Relaxed crystal structures

CsPF6 (R-3), relaxed in r2SCAN:
{"group": "R-3", "cell": {"a": 7.552, "c": 7.797}, "sites": [["Cs", "3b", 0, 0, 0.5], ["P", "3a", 0, 0, 0], ["F", "18f", 0.1431, 0.1945, 0.1201]]}

CsBF4 (P42/nmc), relaxed in r2SCAN:
{"group": "P4_2/nmc", "origin": 1, "cell": {"a": 5.399, "c": 7.556}, "sites": [["Cs", "2b", 0, 0, 0.5], ["B", "2a", 0, 0, 0], ["F", "8g", 0, 0.2124, 0.1071]]}

CsBF4 (Pnma), relaxed in PBEsol:
{"group": "Pnma", "cell": {"a": 9.67, "b": 5.761, "c": 7.669}, "sites": [["Cs", "4c", 0.1917, 0.25, 0.1594], ["B", "4c", 0.0504, 0.25, 0.7015], ["F", "4c", 0.1439, 0.25, 0.5617], ["F", "4c", 0.9134, 0.25, 0.6424], ["F", "8d", 0.0734, 0.0507, 0.8057]]}
